Relaxed structures: I4/mcm Pt3Ge(112) on Fm-3m NiSi2(110)

1 cell of Pt3Ge(112) on 2 of NiSi2(110), with [11-1] along [001]; the film is strained by −2.6% and −3.7% in the plane and +6.3% along its normal. The learned potential PET-MAD placed the film on the substrate, for up to three pairs of terminations. DFT then relaxed up to 6 Å on each side of the interface, with the rest of the substrate held and the rest of the film rigid, and the same atoms of each slab alone.

The interface (10 Ge, 14 Ni, 30 Pt and 28 Si atoms), relaxed in r2SCAN+rVV10:
82
Lattice="0 5.3745 0 -7.6007 0 0 0 0 40.32" pbc="T T F"
Si -5.696 1.429 6.512
Si -1.896 1.429 6.512
Si -5.696 3.952 6.51
Si -1.895 3.952 6.51
Ni -7.597 0.004 6.622
Ni -3.797 0.004 6.622
Si -7.598 1.353 8.409
Si -3.798 1.353 8.409
Si -7.599 4.027 8.408
Si -3.799 4.027 8.408
Ni -5.699 2.69 8.561
Ni -1.899 2.69 8.561
Ni -3.801 0.001 10.352
Ni 0 0.001 10.352
Si -5.7 1.33 10.358
Si -1.899 1.33 10.358
Si -5.701 4.046 10.36
Si -1.9 4.046 10.36
Si -3.8 1.344 12.237
Si 0 1.344 12.237
Ni -5.701 2.687 12.237
Ni -1.9 2.687 12.237
Si -3.8 4.031 12.237
Si 0 4.031 12.237
Ni -3.812 0.004 14.086
Ni -0.013 0 14.133
Si -5.722 1.34 14.142
Si -1.904 1.348 14.148
Si -5.718 4.035 14.141
Si -1.906 4.038 14.144
Si -3.827 1.378 15.985
Ni -5.726 2.687 15.994
Ni -1.915 2.7 16.008
Si -3.809 3.998 15.981
Si -0.014 1.359 16.08
Si -0.029 4.042 16.095
Ni -3.832 5.362 17.672
Si -5.707 4.138 17.849
Ni -0.035 0.039 17.904
Si -1.995 1.276 17.888
Si -5.715 1.388 18.046
Si -1.905 4.008 18.057
Pt -1.193 2.368 19.746
Pt -3.98 1.408 19.83
Pt -6.271 3.034 19.769
Pt -3.486 4.059 19.9
Ge -2.003 0.34 21.039
Ge -5.582 5.139 20.992
Pt -7.29 1.393 21.898
Pt -0.278 4.09 21.854
Pt -4.455 1.438 22.52
Pt -3.925 4.077 22.588
Ge -1.906 2.939 23.326
Pt -2.069 0.554 23.506
Ge -6.143 2.604 23.821
Pt -6.097 5.008 23.959
Pt -0.768 4.081 25.198
Pt -4.16 1.379 25.256
Pt -0.188 1.416 25.257
Pt -3.623 4.059 25.276
Pt -5.984 3.199 26.445
Ge -5.976 0.236 26.517
Pt -2.176 2.318 26.926
Ge -2.177 5.28 26.855
Pt -7.409 1.435 28.167
Pt -4.548 1.45 28.168
Pt -4 4.135 28.165
Pt -0.356 4.126 28.173
Pt -2.151 0.543 29.356
Ge -2.116 3.006 29.547
Ge -6.041 2.678 29.792
Pt -6.002 5.081 29.955
Pt -4.117 1.599 30.894
Pt -0.289 1.537 31.084
Pt -3.581 4.29 31.057
Pt -0.803 4.255 31.473
Pt -6.047 3.118 32.303
Ge -6.394 0.138 32.491
Pt -2.2 2.324 32.773
Ge -2.328 5.345 33.069
Pt -4.576 1.207 33.553
Pt -4.076 3.923 33.834

The strained slab of I4/mcm Pt3Ge(112) alone (10 Ge and 30 Pt atoms), relaxed in r2SCAN+rVV10:
40
Lattice="0 5.3745 0 -7.6007 0 0 0 0 28" pbc="T T F"
Pt -3.814 1.727 7.029
Pt -3.415 4.342 7.033
Pt -1.331 2.748 7.317
Ge -5.68 0.297 7.568
Pt -5.938 3.31 7.702
Ge -1.836 0.483 8.022
Pt -7.318 1.371 9.028
Pt -0.354 4.115 9.372
Pt -4.106 4.242 9.594
Pt -4.577 1.571 9.651
Pt -2.182 0.601 10.537
Ge -2.237 3.005 10.527
Ge -6.255 2.722 10.999
Pt -6.098 5.146 11.143
Pt -0.845 4.161 12.293
Pt -4.212 1.463 12.391
Pt -0.3 1.479 12.355
Pt -3.683 4.134 12.351
Ge -6.051 0.322 13.631
Pt -6.06 3.284 13.56
Pt -2.251 2.404 14.04
Ge -2.252 5.366 13.969
Pt -7.485 1.521 15.281
Pt -4.624 1.536 15.282
Pt -4.075 4.22 15.28
Pt -0.431 4.211 15.287
Pt -2.226 0.629 16.471
Ge -2.192 3.092 16.662
Ge -6.117 2.764 16.907
Pt -6.078 5.167 17.069
Pt -4.192 1.684 18.009
Pt -0.365 1.623 18.198
Pt -3.656 4.376 18.171
Pt -0.878 4.341 18.587
Pt -6.122 3.204 19.418
Ge -6.47 0.224 19.605
Pt -2.275 2.41 19.888
Ge -2.404 0.056 20.183
Pt -4.651 1.292 20.667
Pt -4.151 4.008 20.948

The interface (10 Ge, 14 Ni, 30 Pt and 28 Si atoms), relaxed in r2SCAN+rVV10:
82
Lattice="0 5.3745 0 -7.6007 0 0 0 0 40.32" pbc="T T F"
Si -5.696 1.429 6.502
Si -1.896 1.429 6.502
Si -5.696 3.952 6.5
Si -1.895 3.952 6.5
Ni -7.597 0.004 6.612
Ni -3.797 0.004 6.612
Si -7.598 1.353 8.399
Si -3.798 1.353 8.399
Si -7.599 4.027 8.398
Si -3.799 4.027 8.398
Ni -5.699 2.69 8.551
Ni -1.899 2.69 8.551
Ni -3.801 0.001 10.342
Ni 0 0.001 10.342
Si -5.7 1.33 10.349
Si -1.899 1.33 10.349
Si -5.701 4.046 10.35
Si -1.9 4.046 10.35
Si -3.8 1.344 12.228
Si 0 1.344 12.228
Ni -5.701 2.687 12.228
Ni -1.9 2.687 12.228
Si -3.8 4.031 12.228
Si 0 4.031 12.228
Ni -3.804 0.003 14.132
Si -5.702 1.329 14.119
Si -5.7 4.053 14.113
Ni -0.03 5.369 14.061
Si -1.931 1.36 14.178
Si -1.936 4.01 14.179
Si -0.022 1.388 15.919
Ni -5.7 2.702 15.944
Si -0.046 3.984 15.937
Si -3.798 1.325 16.117
Ni -1.944 2.674 16.134
Si -3.793 4.051 16.111
Ni -0.078 0.003 17.589
Si -5.75 1.375 17.846
Si -5.805 4.09 17.82
Ni -3.878 5.359 17.969
Si -1.878 4.052 18.122
Si -1.86 1.339 18.198
Pt -7.314 1.429 19.643
Pt -4.858 2.891 19.654
Pt -7.419 4.043 19.77
Ge -5.339 0.026 20.291
Pt -2.987 1.019 20.332
Pt -2.421 3.769 20.444
Ge -0.454 2.707 21.834
Pt -0.76 0.293 21.875
Ge -4.304 2.232 22.256
Pt -4.341 4.676 22.336
Pt -6.2 1.194 23.461
Pt -1.986 3.769 23.509
Pt -6.731 3.871 23.549
Pt -2.583 1.113 23.646
Pt -4.389 2.966 24.809
Ge -4.447 0 24.885
Ge -0.596 5.014 25.206
Pt -0.588 2.059 25.286
Pt -5.822 1.176 26.526
Pt -2.961 1.191 26.528
Pt -6.369 3.867 26.532
Pt -2.412 3.876 26.525
Pt -0.597 0.312 27.771
Ge -0.587 2.724 27.842
Ge -4.389 2.393 28.181
Pt -4.39 4.774 28.252
Pt -6.175 1.135 29.501
Pt -2.61 1.134 29.508
Pt -6.789 3.822 29.564
Pt -1.994 3.821 29.561
Ge -0.59 0.265 30.639
Pt -4.392 2.941 30.614
Ge -4.391 0.045 31.026
Pt -0.593 2.565 31.635
Pt -5.855 1.415 32.509
Pt -2.93 1.417 32.516
Pt -6.021 4.101 32.496
Pt -2.765 4.101 32.496
Pt -0.594 0.09 32.976
Ge -4.393 2.876 33.889

The strained slab of I4/mcm Pt3Ge(112) alone (10 Ge and 30 Pt atoms), relaxed in r2SCAN+rVV10:
40
Lattice="0 5.3745 0 -7.6007 0 0 0 0 28" pbc="T T F"
Pt -7.127 1.341 6.97
Pt -4.972 2.919 7.095
Pt -7.421 4.011 7.092
Ge -5.178 5.346 7.108
Pt -3.084 1.093 7.77
Pt -2.468 3.773 7.811
Ge -0.613 2.646 8.953
Pt -0.817 0.256 9.06
Ge -4.517 2.248 9.431
Pt -4.521 4.71 9.48
Pt -6.336 1.158 10.68
Pt -6.877 3.825 10.679
Pt -2.702 1.127 10.815
Pt -2.105 3.798 10.768
Pt -4.518 2.954 11.966
Ge -4.547 5.357 12.028
Ge -0.684 4.988 12.387
Pt -0.702 2.024 12.455
Pt -5.935 1.141 13.696
Pt -3.074 1.156 13.697
Pt -6.482 3.831 13.702
Pt -2.525 3.84 13.695
Pt -0.71 0.276 14.941
Ge -0.701 2.689 15.012
Ge -4.503 2.358 15.35
Pt -4.504 4.739 15.421
Pt -6.288 1.099 16.671
Pt -2.723 1.099 16.677
Pt -6.903 3.787 16.734
Pt -2.107 3.785 16.731
Ge -0.704 0.229 17.809
Pt -4.506 2.905 17.783
Ge -4.504 0.01 18.196
Pt -0.707 2.53 18.805
Pt -5.968 1.38 19.679
Pt -3.044 1.382 19.685
Pt -6.135 4.065 19.666
Pt -2.878 4.065 19.666
Pt -0.708 0.055 20.146
Ge -4.507 2.84 21.058

The interface (10 Ge, 14 Ni, 30 Pt and 28 Si atoms), relaxed in r2SCAN+rVV10:
82
Lattice="0 5.3745 0 -7.6007 0 0 0 0 40.32" pbc="T T F"
Si -5.696 1.429 6.562
Si -1.896 1.429 6.562
Si -5.696 3.952 6.56
Si -1.895 3.952 6.56
Ni -7.597 0.004 6.672
Ni -3.797 0.004 6.672
Si -7.598 1.353 8.459
Si -3.798 1.353 8.459
Si -7.599 4.027 8.458
Si -3.799 4.027 8.458
Ni -5.699 2.69 8.61
Ni -1.899 2.69 8.61
Ni -3.801 0.001 10.402
Ni 0 0.001 10.402
Si -5.7 1.33 10.408
Si -1.899 1.33 10.408
Si -5.701 4.046 10.41
Si -1.9 4.046 10.41
Si -3.8 1.344 12.287
Si 0 1.344 12.287
Ni -5.701 2.687 12.287
Ni -1.9 2.687 12.287
Si -3.8 4.031 12.287
Si 0 4.031 12.287
Ni -3.8 0.003 14.141
Si -5.712 1.328 14.19
Si -1.888 1.329 14.191
Si -5.704 4.026 14.209
Si -1.896 4.025 14.211
Ni 0 5.359 14.155
Si -3.799 3.949 16.026
Si -7.6 1.339 16.077
Si -3.798 1.33 16.07
Ni -5.724 2.664 16.06
Ni -1.875 2.665 16.064
Si -7.6 4.014 16.12
Ni -3.797 5.257 17.772
Ni -7.599 0.056 17.877
Si -5.621 1.271 17.941
Si -1.975 1.273 17.95
Si -5.72 3.998 18.114
Si -1.878 3.995 18.124
Pt -5.231 2.554 19.936
Ge -3.795 0.48 19.991
Ge -7.582 1.167 19.952
Pt -2.364 2.549 19.95
Pt -0.002 3.885 19.979
Pt -1.985 5.123 21.509
Pt -5.639 5.162 21.493
Ge -3.824 3.547 22.084
Pt -0.021 1.813 22.258
Pt -3.802 1.249 22.849
Ge -7.598 4.162 22.766
Pt -5.585 3.042 24.002
Pt -2.023 3.041 24
Pt -6.121 0.354 24.15
Pt -1.488 0.351 24.154
Pt -3.806 4.784 25.301
Ge -3.801 1.83 25.379
Ge -0.002 1.499 25.718
Pt -0.001 3.912 25.789
Pt -5.782 0.345 27.035
Pt -1.825 0.354 27.028
Pt -5.235 3.029 27.029
Pt -2.374 3.044 27.031
Pt -0.009 2.164 28.274
Ge -0.008 4.544 28.287
Pt -3.805 1.235 28.742
Ge -3.81 4.192 28.706
Pt -6.173 0.318 29.895
Pt -1.44 0.328 29.895
Pt -5.578 3.01 30.032
Pt -2.038 3.019 30.033
Pt -3.808 4.947 31.185
Ge -0.001 1.778 31.398
Ge -3.808 1.972 31.699
Pt -0.006 4.219 31.787
Pt -5.775 0.766 32.737
Pt -1.834 0.767 32.73
Pt -5.252 3.478 32.959
Pt -2.36 3.479 32.958
Pt -0.003 2.442 33.801

The strained slab of I4/mcm Pt3Ge(112) alone (10 Ge and 30 Pt atoms), relaxed in r2SCAN+rVV10:
40
Lattice="0 5.3745 0 -7.6007 0 0 0 0 28" pbc="T T F"
Ge -3.803 1.236 7.022
Ge -0.001 1.354 7.017
Pt -0.003 3.82 7.265
Pt -5.747 0.207 8.169
Pt -1.859 0.21 8.168
Pt -5.252 2.893 8.211
Pt -2.355 2.895 8.212
Pt -0.002 1.935 9.585
Ge -0.001 4.343 9.716
Ge -3.804 4.07 9.821
Pt -3.803 1.102 9.92
Pt -6.13 0.234 11.248
Pt -1.476 0.233 11.245
Pt -5.578 2.921 11.235
Pt -2.028 2.921 11.236
Ge -3.801 1.731 12.54
Pt -3.805 4.708 12.48
Ge -0.003 1.4 12.879
Pt -0.002 3.813 12.95
Pt -5.782 0.246 14.196
Pt -1.826 0.255 14.189
Pt -5.235 2.93 14.19
Pt -2.375 2.945 14.192
Pt -0.01 2.066 15.435
Ge -0.009 4.445 15.448
Pt -3.806 1.136 15.903
Ge -3.81 4.093 15.867
Pt -6.173 0.219 17.056
Pt -1.441 0.229 17.056
Pt -5.579 2.911 17.193
Pt -2.039 2.92 17.194
Pt -3.809 4.848 18.346
Ge -0.001 1.679 18.559
Ge -3.809 1.873 18.86
Pt -0.007 4.12 18.948
Pt -5.776 0.667 19.898
Pt -1.835 0.668 19.891
Pt -5.253 3.379 20.12
Pt -2.36 3.38 20.119
Pt -0.004 2.343 20.962
